Relaxed structures: I4/mmm Ba2ZnN2(110) on I-42d CuInSe2(101)

1 cell of Ba2ZnN2(110) on 1 of CuInSe2(101), with [1-10] along [010]; the film is strained by +0.5% and −1.3% in the plane and +0.3% along its normal. The learned potential PET-MAD placed the film on the substrate, for up to three pairs of terminations. DFT then relaxed up to 6 Å on each side of the interface, with the rest of the substrate held and the rest of the film rigid, and the same atoms of each slab alone.

The interface (16 Ba, 10 Cu, 10 In, 16 N, 20 Se and 8 Zn atoms), relaxed in r2SCAN+rVV10:
80
Lattice="5.7861 0 0 2.893 6.4874 0 0 0 61.44" pbc="T T F"
Se 1.609 2.059 6.936
Cu 5.787 0.679 7.71
Cu 6.081 3.376 8.305
Se 7.09 5.729 8.484
In 2.775 1.387 9.128
Se 4.431 3.284 9.943
In 2.871 5.309 10.532
Se 1.455 0.802 11.334
Cu 5.786 2.654 11.826
Se 7.058 4.598 12.473
Cu 2.893 0.055 13.121
Se 4.34 1.922 13.612
In 2.893 3.944 14.416
Se 4.514 5.888 15.063
In 5.786 1.345 15.71
Se 7.233 3.368 16.514
Cu 5.786 5.234 17.005
Se 4.165 0.691 17.652
Cu 2.893 2.635 18.3
Se 4.34 4.502 18.791
In 5.786 0.037 19.595
Se 1.621 1.981 20.242
In 5.786 3.926 20.889
Se 7.233 5.948 21.693
Cu 2.893 1.327 22.184
Se 4.165 3.271 22.831
Cu 2.893 5.216 23.479
Se 1.446 0.595 23.97
In 5.786 2.617 24.773
Se 7.407 4.561 25.421
In 2.893 0.018 26.068
Se 4.355 2.019 26.877
Cu 2.927 3.893 27.344
Se 4.143 5.874 27.99
Cu 5.694 1.282 28.75
Se 1.469 3.099 29.111
In 5.903 5.207 29.78
Se 4.453 0.661 30.729
In 2.68 2.545 31.349
Se 4.409 4.495 31.733
N 2.237 2.467 33.46
Ba 5.33 2.09 33.798
Zn 2.328 4.311 33.838
Ba 5.341 6.321 34.071
N 8.056 5.991 34.484
N 5.261 2.768 36.725
Ba 2.375 2.539 36.877
Zn 5.261 4.579 36.871
Ba 5.276 0.063 36.983
N 5.252 6.414 36.968
Ba 5.259 2.391 39.842
N 2.366 2.616 39.842
Zn 2.367 4.43 39.843
N 8.155 6.244 39.845
Ba 5.261 6.47 39.844
Ba 2.366 2.391 42.782
N 5.259 2.616 42.782
Zn 5.26 4.43 42.783
N 5.262 6.244 42.785
Ba 8.154 6.47 42.784
Ba 5.259 2.391 45.723
N 2.366 2.616 45.722
Zn 2.367 4.43 45.724
N 8.155 6.244 45.725
Ba 5.261 6.47 45.724
Ba 2.366 2.391 48.663
N 5.259 2.616 48.663
Zn 5.26 4.43 48.664
N 5.262 6.244 48.666
Ba 8.154 6.47 48.665
Ba 5.257 2.42 51.584
Ba 5.259 6.445 51.586
N 2.358 2.611 51.681
Zn 2.362 4.431 51.672
N 8.146 6.251 51.682
N 5.245 2.61 54.355
N 5.25 6.241 54.358
Ba 5.261 0.046 54.504
Ba 2.367 2.329 54.503
Zn 5.251 4.426 54.463

The strained slab of I4/mmm Ba2ZnN2(110) alone (16 Ba, 16 N and 8 Zn atoms), relaxed in r2SCAN+rVV10:
40
Lattice="5.7861 0 0 2.893 6.4874 0 0 0 33.6" pbc="T T F"
Ba 2.363 0.126 6.539
Ba 5.258 2.436 6.543
Zn 2.36 4.524 6.591
N 2.354 2.698 6.693
N 8.15 6.35 6.693
N 5.254 2.7 9.384
Zn 5.256 4.521 9.396
N 5.257 6.341 9.381
Ba 5.258 0.036 9.458
Ba 2.364 2.516 9.462
Ba 2.366 0.06 12.396
Ba 5.257 2.467 12.394
N 2.364 2.693 12.394
Zn 2.365 4.507 12.395
N 8.153 6.321 12.397
Ba 5.26 0.06 15.336
Ba 2.365 2.467 15.335
N 5.257 2.693 15.334
Zn 5.258 4.507 15.336
N 5.26 6.321 15.337
Ba 2.366 0.06 18.277
Ba 5.257 2.467 18.275
N 2.364 2.693 18.274
Zn 2.365 4.507 18.276
N 8.153 6.321 18.277
Ba 5.26 0.06 21.217
Ba 2.365 2.467 21.215
N 5.257 2.693 21.215
Zn 5.258 4.507 21.216
N 5.26 6.321 21.218
Ba 2.364 0.034 24.138
Ba 5.255 2.497 24.136
N 2.356 2.687 24.233
Zn 2.36 4.508 24.224
N 8.144 6.328 24.234
N 5.244 2.687 26.907
N 5.248 6.318 26.91
Zn 5.249 4.503 27.015
Ba 5.259 0.123 27.056
Ba 2.365 2.406 27.055

The interface (16 Ba, 10 Cu, 10 In, 16 N, 20 Se and 8 Zn atoms), relaxed in r2SCAN+rVV10:
80
Lattice="5.7861 0 0 2.893 6.4874 0 0 0 61.44" pbc="T T F"
Se 7.171 5.8 6.869
Se 4.601 3.359 8.037
In 3.33 1.174 8.245
In 2.916 5.156 8.811
Se 1.32 0.78 9.772
Cu 5.642 2.715 10.094
Se 7.078 4.567 10.807
Cu 2.911 0.029 11.436
Se 4.328 1.921 11.963
In 2.893 3.944 12.758
Se 4.514 5.888 13.405
In 5.786 1.345 14.052
Se 7.233 3.368 14.856
Cu 5.786 5.234 15.347
Se 4.165 0.691 15.995
Cu 2.893 2.635 16.642
Se 4.34 4.502 17.133
In 5.786 0.037 17.937
Se 1.621 1.981 18.584
In 5.786 3.926 19.231
Se 7.233 5.948 20.035
Cu 2.893 1.327 20.526
Se 4.165 3.271 21.173
Cu 2.893 5.216 21.821
Se 1.446 0.595 22.312
In 5.786 2.617 23.115
Se 7.407 4.561 23.763
In 2.893 0.018 24.41
Se 4.34 2.041 25.214
Cu 2.893 3.907 25.705
Se 4.165 5.852 26.352
Cu 5.782 1.303 26.994
Se 1.442 3.171 27.464
In 5.792 5.179 28.283
Se 4.474 0.671 28.917
In 2.829 2.593 29.603
Se 4.311 4.636 30.4
Cu 0.326 0.22 30.529
Se 1.321 2.037 31.582
Cu 5.287 3.619 32.254
Ba 5.185 6.399 34.039
N 5.175 3.696 34.14
Ba 2.333 3.996 34.062
Zn 5.155 1.838 34.165
N 5.114 0.047 34.334
N 2.3 3.651 36.919
N 2.27 0.016 36.953
Zn 2.287 1.836 36.95
Ba 5.191 3.87 36.967
Ba 8.073 6.329 37.031
N 5.179 0.085 39.927
Zn 5.18 1.898 39.928
N 5.182 3.713 39.93
Ba 2.288 3.939 39.929
Ba 5.179 6.346 39.927
N 2.286 0.085 42.867
Zn 2.287 1.898 42.869
N 2.289 3.713 42.87
Ba 5.181 3.939 42.869
Ba 8.072 6.346 42.868
N 5.179 0.085 45.808
Zn 5.18 1.898 45.809
N 5.182 3.713 45.81
Ba 2.288 3.939 45.81
Ba 5.179 6.346 45.808
N 2.286 0.085 48.748
Zn 2.287 1.898 48.749
Ba 8.072 6.346 48.748
N 2.289 3.713 48.751
Ba 5.181 3.939 48.75
Ba 2.285 3.913 51.671
Ba 5.177 6.376 51.669
N 5.171 0.079 51.766
Zn 5.175 1.9 51.757
N 5.173 3.719 51.767
N 2.272 0.078 54.44
N 2.276 3.709 54.443
Zn 2.278 1.894 54.548
Ba 5.181 4.002 54.589
Ba 8.073 6.285 54.588
